Relaxed structures from a DFT study of ClF3 adsorbed on bare RuAl(110)

They can include metastable forms and reference structures, such as a clean host or a free molecule. Learned potentials proposed many of the starting structures, and made any amorphous part.

A slab (Al32ClF3Ru32), relaxed in r2SCAN+rVV10 with the first 32 atoms held:
68
Lattice="11.9071 0 0 -5.9535 8.4196 0 0 0 27" pbc="T T F"
Al 1.488 0 5
Al 4.465 0 5
Al 7.442 0 5
Al 10.419 0 5
Ru 0 2.105 5
Ru 2.977 2.105 5
Ru 5.954 2.105 5
Ru 8.93 2.105 5
Al -1.488 4.21 5
Al 1.488 4.21 5
Al 4.465 4.21 5
Al 7.442 4.21 5
Ru -2.977 6.315 5
Ru 0 6.315 5
Ru 2.977 6.315 5
Ru 5.954 6.315 5
Ru 0 0 7.105
Ru 2.977 0 7.105
Ru 5.954 0 7.105
Ru 8.93 0 7.105
Al -1.488 2.105 7.105
Al 1.488 2.105 7.105
Al 4.465 2.105 7.105
Al 7.442 2.105 7.105
Ru -2.977 4.21 7.105
Ru 0 4.21 7.105
Ru 2.977 4.21 7.105
Ru 5.954 4.21 7.105
Al -4.465 6.315 7.105
Al -1.488 6.315 7.105
Al 1.488 6.315 7.105
Al 4.465 6.315 7.105
Al 4.466 0.013 9.142
Ru 2.97 2.11 9.21
Ru 5.961 2.113 9.212
Al -1.487 4.222 9.247
Al 1.471 4.219 9.164
Al 4.464 4.207 9.199
Al 7.462 4.222 9.162
Ru -2.972 6.316 9.191
Ru -0.002 6.316 9.192
Ru 2.976 6.307 9.182
Ru 5.953 6.305 9.179
Al -4.472 8.41 9.194
Al 1.496 8.413 9.195
Al 4.464 8.416 9.153
Ru 0.017 2.107 9.255
Ru 8.914 2.112 9.253
Al -1.49 2.213 11.228
Ru 2.865 4.224 11.243
Ru 6.067 4.218 11.239
Al -1.484 6.298 11.209
Al -4.459 6.408 11.23
Al 1.479 6.411 11.243
Ru 3.07 0.013 11.26
Ru 5.859 0.017 11.261
Al 4.46 2.213 11.277
Al 4.468 6.134 11.271
Ru 3.073 8.301 11.259
Ru 5.861 8.303 11.261
Al 1.485 1.937 11.359
Al 7.454 1.928 11.36
Ru 0.092 4.264 11.402
Ru 8.836 4.268 11.403
F 10.415 1.299 12.716
F 1.009 2.744 12.844
F 7.896 2.751 12.846
Cl -1.486 4.979 13.184

A slab (Al32ClF3Ru32), relaxed in r2SCAN+rVV10 with the first 32 atoms held:
68
Lattice="11.9071 0 0 -5.9535 8.4196 0 0 0 27" pbc="T T F"
Al 1.488 0 5
Al 4.465 0 5
Al 7.442 0 5
Al 10.419 0 5
Ru 0 2.105 5
Ru 2.977 2.105 5
Ru 5.954 2.105 5
Ru 8.93 2.105 5
Al -1.488 4.21 5
Al 1.488 4.21 5
Al 4.465 4.21 5
Al 7.442 4.21 5
Ru -2.977 6.315 5
Ru 0 6.315 5
Ru 2.977 6.315 5
Ru 5.954 6.315 5
Ru 0 0 7.105
Ru 2.977 0 7.105
Ru 5.954 0 7.105
Ru 8.93 0 7.105
Al -1.488 2.105 7.105
Al 1.488 2.105 7.105
Al 4.465 2.105 7.105
Al 7.442 2.105 7.105
Ru -2.977 4.21 7.105
Ru 0 4.21 7.105
Ru 2.977 4.21 7.105
Ru 5.954 4.21 7.105
Al -4.465 6.315 7.105
Al -1.488 6.315 7.105
Al 1.488 6.315 7.105
Al 4.465 6.315 7.105
Al 7.438 0.023 9.191
Al 10.432 0.004 9.181
Ru 0.003 2.1 9.172
Ru 2.973 2.104 9.209
Ru 5.949 2.107 9.178
Ru 8.93 2.114 9.19
Al -1.467 4.204 9.174
Al 1.487 4.212 9.177
Al 4.452 4.225 9.167
Al 7.426 4.199 9.186
Ru -2.989 6.303 9.234
Ru 0.009 6.319 9.225
Ru 2.963 6.325 9.214
Ru 5.965 6.323 9.213
Al -4.447 8.413 9.193
Al -1.507 8.414 9.211
Al -1.506 6.165 11.223
Al 4.46 6.372 11.245
Ru 0.04 0.041 11.277
Ru 5.886 0.102 11.305
Ru 8.981 0.12 11.268
Al -1.363 2.091 11.29
Al 1.511 2.097 11.257
Al 4.385 2.146 11.265
Al 7.375 2.097 11.303
Ru 0.047 4.144 11.287
Ru 5.87 4.146 11.27
Ru 8.964 4.063 11.264
Ru 2.962 4.28 11.267
Al 7.443 6.071 11.292
Al 1.497 6.573 11.286
Ru -2.956 8.385 11.383
F 2.901 1.998 12.63
F 1.427 5.467 12.669
F -4.531 7.163 12.69
Cl -1.369 7.517 13.143

A slab (Al32ClF3Ru32), relaxed in rev-vdW-DF2 with the first 32 atoms held:
68
Lattice="11.9714 0 0 -5.9857 8.465 0 0 0 27.1458" pbc="T T F"
Al 1.496 0 5.027
Al 4.489 0 5.027
Al 7.482 0 5.027
Al 10.475 0 5.027
Ru 0 2.116 5.027
Ru 2.993 2.116 5.027
Ru 5.986 2.116 5.027
Ru 8.978 2.116 5.027
Al -1.496 4.233 5.027
Al 1.496 4.233 5.027
Al 4.489 4.233 5.027
Al 7.482 4.233 5.027
Ru -2.993 6.349 5.027
Ru 0 6.349 5.027
Ru 2.993 6.349 5.027
Ru 5.986 6.349 5.027
Ru 0 0 7.143
Ru 2.993 0 7.143
Ru 5.986 0 7.143
Ru 8.978 0 7.143
Al -1.496 2.116 7.143
Al 1.496 2.116 7.143
Al 4.489 2.116 7.143
Al 7.482 2.116 7.143
Ru -2.993 4.233 7.143
Ru 0 4.233 7.143
Ru 2.993 4.233 7.143
Ru 5.986 4.233 7.143
Al -4.489 6.349 7.143
Al -1.496 6.349 7.143
Al 1.496 6.349 7.143
Al 4.489 6.349 7.143
Al 1.49 0.001 9.181
Al 4.493 0.01 9.245
Al 7.485 0.001 9.183
Al 10.478 0.004 9.248
Ru -0.006 2.114 9.239
Ru 2.986 2.116 9.237
Ru 5.992 2.116 9.236
Ru 8.985 2.115 9.236
Al -1.491 4.235 9.17
Al 4.488 4.223 9.216
Al 7.476 4.221 9.247
Al 1.495 4.218 9.254
Ru -2.996 6.347 9.32
Ru 0.001 6.349 9.322
Ru 2.983 6.346 9.28
Ru 5.995 6.346 9.284
Ru 0.133 0.046 11.313
Ru 2.86 0.096 11.287
Ru 6.127 0.093 11.299
Ru 8.855 0.061 11.301
Al 10.487 1.945 11.338
Al 4.496 1.98 11.323
Al 1.472 2.264 11.338
Al 7.488 2.26 11.34
Ru -2.849 4.142 11.283
Ru -0.162 4.153 11.307
Ru 3.101 4.159 11.345
Ru 5.877 4.163 11.347
Al 4.482 6.523 11.328
Al 1.506 6.109 11.418
Al 7.486 6.112 11.433
Al -1.503 6.588 11.424
F -1.324 5.661 12.905
F -4.637 7.103 12.888
F 1.471 7.117 12.867
Cl 4.499 5.145 13.233

A slab (Al32ClF3Ru32), relaxed in vdW-DF2 with the first 32 atoms held:
68
Lattice="12.2309 0 0 -6.1155 8.6486 0 0 0 27.7344" pbc="T T F"
Al 1.528 0 5.136
Al 4.586 0 5.136
Al 7.644 0 5.136
Al 10.702 0 5.136
Ru 0 2.162 5.136
Ru 3.058 2.162 5.136
Ru 6.116 2.162 5.136
Ru 9.173 2.162 5.136
Al -1.529 4.324 5.136
Al 1.529 4.324 5.136
Al 4.586 4.324 5.136
Al 7.644 4.324 5.136
Ru -3.058 6.487 5.136
Ru 0 6.487 5.136
Ru 3.058 6.487 5.136
Ru 6.116 6.487 5.136
Ru 0 0 7.298
Ru 3.058 0 7.298
Ru 6.116 0 7.298
Ru 9.173 0 7.298
Al -1.528 2.162 7.298
Al 1.529 2.162 7.298
Al 4.586 2.162 7.298
Al 7.644 2.162 7.298
Ru -3.058 4.324 7.298
Ru 0 4.324 7.298
Ru 3.058 4.324 7.298
Ru 6.116 4.324 7.298
Al -4.586 6.487 7.298
Al -1.528 6.487 7.298
Al 1.529 6.487 7.298
Al 4.586 6.487 7.298
Al 1.525 0 9.381
Al 4.589 0.016 9.437
Al 7.645 0 9.383
Al 10.703 0.006 9.437
Ru -0.005 2.16 9.425
Ru 3.052 2.165 9.424
Ru 6.122 2.165 9.423
Ru 9.178 2.161 9.425
Al -1.527 4.33 9.371
Al 1.532 4.309 9.444
Al 4.587 4.319 9.409
Al 7.638 4.31 9.442
Ru -3.06 6.486 9.539
Ru 0.001 6.486 9.538
Ru 3.05 6.485 9.502
Ru 6.123 6.486 9.501
Ru 2.929 0.127 11.537
Ru 6.247 0.122 11.548
Ru 9.059 0.085 11.545
Ru -2.917 4.204 11.536
Ru -0.146 4.207 11.547
Ru 0.118 0.079 11.552
Al 4.591 2.023 11.555
Al 10.707 1.987 11.573
Al 1.511 2.311 11.574
Al 7.653 2.31 11.574
Ru 3.164 4.224 11.58
Ru 6.009 4.229 11.585
Al 4.584 6.697 11.587
Al 1.529 6.194 11.665
Al 7.648 6.195 11.667
Al -1.531 6.782 11.662
F -1.514 5.854 13.15
F -4.603 7.177 13.129
F 1.508 7.178 13.125
Cl 4.593 5.403 13.56
